Relaxed surfaces of Pd7Te (Fm-3m)

Miller indices refer to the conventional cell with roughly a = 8.0 Å. A slab's termination, or an adsorbate's site, needn't be the most stable one. Unless it was free, the lattice is the bulk crystal's, which may come from another functional.

A (111) slab (21 Pd and 3 Te atoms), relaxed in r2SCAN with the first 8 atoms held:
24
Lattice="5.618 0 0 -2.809 4.8654 0 0 0 25.7478" pbc="T T F"
Pd 0 1.622 11.727
Te 2.809 1.622 11.727
Pd -1.405 4.054 11.727
Pd 1.405 4.054 11.727
Pd 1.405 0.811 14.021
Pd 4.214 0.811 14.021
Pd 0 3.244 14.021
Pd 2.809 3.244 14.021
Pd 1.398 0.807 7.138
Pd 4.22 0.807 7.138
Pd 2.809 3.251 7.138
Te 0 3.244 7.164
Pd -1.402 2.434 9.414
Pd 1.402 2.434 9.414
Pd 0 4.862 9.414
Pd 0 0 9.451
Pd -1.403 2.433 16.289
Pd 1.403 2.433 16.289
Pd 0 4.864 16.289
Te 0 0 16.57
Pd 0 1.634 18.645
Pd 2.809 1.622 18.585
Pd -1.394 4.048 18.645
Pd 1.394 4.048 18.645

A (100) slab (21 Pd and 3 Te atoms), relaxed in r2SCAN with the first 8 atoms held:
24
Lattice="5.618 0 0 0 5.618 0 0 0 24.2114" pbc="T T F"
Pd 1.405 1.405 11.113
Pd 4.214 1.405 11.113
Pd 1.405 4.214 11.113
Pd 4.214 4.214 11.113
Te 0 0 13.099
Pd 2.809 0 13.099
Pd 0 2.809 13.099
Pd 2.809 2.809 13.099
Pd 1.37 1.37 7.173
Pd 4.248 1.37 7.173
Pd 1.37 4.248 7.173
Pd 4.248 4.248 7.173
Te 2.809 2.809 8.834
Pd 0 0 9.164
Pd 2.809 0 9.168
Pd 0 2.809 9.168
Pd 1.415 1.415 15.078
Pd 4.203 1.415 15.078
Pd 1.415 4.203 15.078
Pd 4.203 4.203 15.078
Pd 0 0 16.996
Pd 2.809 0 17.051
Pd 0 2.809 17.051
Te 2.809 2.809 17.102

A (110) slab (28 Pd and 4 Te atoms), relaxed in r2SCAN with the first 12 atoms held:
32
Lattice="5.618 0 0 0 7.9451 0 0 0 25.5161" pbc="T T F"
Pd 1.405 1.986 11.354
Pd 4.214 1.986 11.354
Pd 1.405 5.959 11.354
Pd 4.214 5.959 11.354
Pd 0 0 12.758
Pd 2.809 0 12.758
Te 0 3.973 12.758
Pd 2.809 3.973 12.758
Pd 1.405 1.986 14.163
Pd 4.214 1.986 14.163
Pd 1.405 5.959 14.163
Pd 4.214 5.959 14.163
Pd 2.809 0 7.211
Pd 0 0 7.348
Pd 1.404 2.029 8.558
Pd 4.214 2.029 8.558
Pd 1.404 5.916 8.558
Pd 4.214 5.916 8.558
Te 2.809 0 9.739
Pd 0 3.973 9.889
Pd 2.809 3.973 9.884
Pd 0 0 10.027
Pd 0 3.973 15.537
Pd 2.809 3.973 15.508
Pd 0 0 15.581
Te 2.809 0 15.795
Pd 1.401 1.978 16.955
Pd 4.217 1.978 16.955
Pd 1.401 5.967 16.955
Pd 4.217 5.967 16.955
Te 0 3.973 18.24
Pd 2.809 3.973 18.242

A (331) slab (42 Pd and 6 Te atoms), relaxed in r2SCAN with the first 16 atoms held:
48
Lattice="5.618 0 0 2.809 12.2443 0 0 0 24.305" pbc="T T F"
Pd 2.809 5.155 10.785
Te 5.618 5.155 10.785
Pd 4.214 11.278 10.785
Pd 7.023 11.278 10.785
Pd 2.809 1.289 11.697
Pd 5.618 1.289 11.697
Pd 4.214 7.411 11.697
Pd 7.023 7.411 11.697
Pd 1.405 3.544 12.608
Pd 4.214 3.544 12.608
Te 2.809 9.667 12.608
Pd 5.618 9.667 12.608
Pd 2.809 5.8 13.52
Pd 5.618 5.8 13.52
Pd 4.214 11.922 13.52
Pd 7.023 11.922 13.52
Pd 1.388 2.384 7.239
Pd 4.23 2.384 7.239
Pd 5.618 8.452 7.22
Te 2.809 8.481 7.267
Pd 2.809 4.548 8.092
Pd 5.618 4.579 8.134
Pd 4.22 10.67 8.065
Pd 7.016 10.67 8.065
Te 2.809 0.686 8.607
Pd 4.197 6.784 8.888
Pd 7.039 6.784 8.888
Pd 5.618 0.618 8.955
Pd 1.406 2.873 9.926
Pd 4.212 2.873 9.926
Pd 2.809 9.026 9.901
Pd 5.618 9.022 9.908
Pd 5.618 1.952 14.38
Pd 4.209 8.08 14.404
Pd 7.027 8.08 14.404
Te 2.809 1.872 14.567
Pd 1.384 4.251 15.377
Pd 4.234 4.251 15.377
Pd 2.809 10.345 15.406
Pd 5.618 10.358 15.393
Pd 2.809 6.427 16.248
Te 5.618 6.571 16.232
Pd 1.4 0.268 16.267
Pd 4.219 0.268 16.267
Pd 2.809 2.538 17.027
Pd 5.618 2.483 17.006
Pd 4.214 8.692 17.058
Pd 7.022 8.692 17.058
